Relaxed point defects in Ti5Ge4 (Pnma)

Each is one defect in a periodic cell, named by the atoms that it adds and removes. Nearby atoms may have rearranged, and its site needn't be the most stable one. Unless it was free, the lattice is the bulk crystal's, which may come from another functional.

One Ti vacancy (Ge32Ti39), relaxed in r2SCAN:
71
Lattice="-6.6512 0 6.7569 13.3023 0 0 0 12.7929 0" pbc="T T T"
Ti 4.484 9.6 0.017
Ti 11.126 9.595 0.011
Ge 11.242 12.385 0.134
Ge 4.611 6.909 0.248
Ge 11.246 6.875 0.246
Ge 4.614 12.294 0.269
Ge 0.304 9.601 0.748
Ge 6.962 9.625 0.773
Ge 11.198 3.115 0.975
Ge 4.538 3.196 1.027
Ti 2.325 7.995 1.121
Ti 8.977 8.003 1.135
Ti 2.339 11.182 1.123
Ti 9.021 11.215 1.089
Ti 6.584 1.176 1.203
Ti -0.101 5.149 1.203
Ti 6.561 5.222 1.202
Ti -0.025 1.228 1.279
Ti 3.281 1.176 2.181
Ti 9.867 1.218 2.207
Ti 3.218 5.186 2.177
Ti 9.905 5.172 2.166
Ti -0.998 8.003 2.242
Ti -1.024 11.239 2.185
Ti 5.673 7.994 2.252
Ti 5.638 11.226 2.302
Ge 1.283 3.206 2.408
Ge 7.853 3.204 2.356
Ge 3.641 9.581 2.617
Ge 10.292 9.611 2.611
Ge 1.272 6.893 3.13
Ge 7.941 6.887 3.142
Ge 1.288 12.291 3.121
Ge 7.925 12.273 3.103
Ti 1.155 9.596 3.345
Ti -1.144 3.193 3.39
Ti 5.49 3.182 3.399
Ti 7.81 9.595 3.356
Ge -1.303 0.498 3.634
Ge -1.261 5.883 3.629
Ge 5.347 5.883 3.627
Ge 5.323 0.581 3.835
Ge -3.636 3.21 4.134
Ge 3.085 2.981 4.249
Ge -1.213 9.617 4.382
Ge 5.435 9.58 4.396
Ti 0.932 1.589 4.528
Ti 7.661 1.594 4.48
Ti 1.035 4.763 4.508
Ti 7.603 4.766 4.524
Ti -3.22 7.604 4.577
Ti 3.408 7.594 4.578
Ti 3.403 11.529 4.569
Ti -3.247 11.599 4.575
Ti 6.751 11.573 5.53
Ti -2.334 1.61 5.632
Ti 4.306 4.733 5.614
Ti -2.338 4.794 5.637
Ti 0.099 7.605 5.556
Ti 6.734 7.588 5.558
Ti 0.092 11.603 5.559
Ge -4.539 9.588 5.733
Ge 2.097 9.58 5.74
Ge 6.296 3.122 5.986
Ge -0.311 3.21 6.021
Ge -4.609 0.494 6.497
Ge 2.107 0.543 6.485
Ge -4.621 5.877 6.512
Ge 2.066 5.884 6.511
Ti -4.497 3.189 6.747
Ti 2.168 3.185 6.745

One Ge vacancy (Ge31Ti40), relaxed in r2SCAN:
71
Lattice="-6.6512 0 6.7569 13.3023 0 0 0 12.7929 0" pbc="T T T"
Ti 4.476 9.595 0.021
Ti 11.13 9.595 0.024
Ge 4.596 6.901 0.25
Ge 11.244 6.892 0.249
Ge 4.596 12.288 0.25
Ge 11.244 12.297 0.249
Ge 0.302 9.595 0.757
Ge 6.964 9.595 0.757
Ge 4.478 3.198 0.97
Ge 11.406 3.198 0.956
Ti 2.312 7.982 1.106
Ti 8.973 7.987 1.143
Ti 2.312 11.207 1.106
Ti 8.973 11.202 1.143
Ti 6.567 1.187 1.169
Ti 6.567 5.21 1.169
Ti -0.07 1.115 1.305
Ti -0.07 5.281 1.305
Ti 3.204 1.207 2.157
Ti 9.916 1.278 2.155
Ti 9.916 5.119 2.155
Ti 3.204 5.19 2.157
Ge 7.863 3.198 2.304
Ti -0.987 7.993 2.26
Ti 5.677 7.995 2.251
Ti -0.987 11.196 2.26
Ti 5.677 11.194 2.251
Ge 1.184 3.198 2.352
Ge 3.638 9.595 2.607
Ge 10.293 9.595 2.627
Ge 1.291 6.913 3.149
Ge 1.291 12.276 3.149
Ge 7.944 6.848 3.15
Ge 7.944 12.342 3.15
Ti 5.48 3.198 3.278
Ti 7.807 9.595 3.35
Ti -1.172 3.198 3.423
Ti 1.163 9.595 3.361
Ge 5.343 0.52 3.593
Ge 5.343 5.877 3.593
Ge -1.299 0.504 3.654
Ge -1.299 5.892 3.654
Ge -3.671 3.198 4.134
Ge 3.036 3.198 4.121
Ge -1.204 9.595 4.409
Ge 5.439 9.595 4.394
Ti 0.999 1.613 4.51
Ti 7.533 1.714 4.51
Ti 7.533 4.683 4.51
Ti 0.999 4.784 4.51
Ti -3.231 7.616 4.596
Ti 3.427 7.608 4.587
Ti -3.231 11.573 4.596
Ti 3.427 11.581 4.587
Ti -2.358 1.608 5.635
Ti 4.468 1.681 5.639
Ti 4.468 4.715 5.639
Ti -2.358 4.788 5.635
Ti 0.105 7.588 5.571
Ti 6.719 7.586 5.561
Ti 0.105 11.601 5.571
Ti 6.719 11.603 5.561
Ge -4.562 9.595 5.741
Ge 2.113 9.595 5.75
Ge -0.306 3.198 6.007
Ge -4.678 0.544 6.491
Ge 2.125 0.526 6.496
Ge -4.678 5.852 6.491
Ge 2.125 5.87 6.496
Ti -4.589 3.198 6.692
Ti 2.238 3.198 6.718
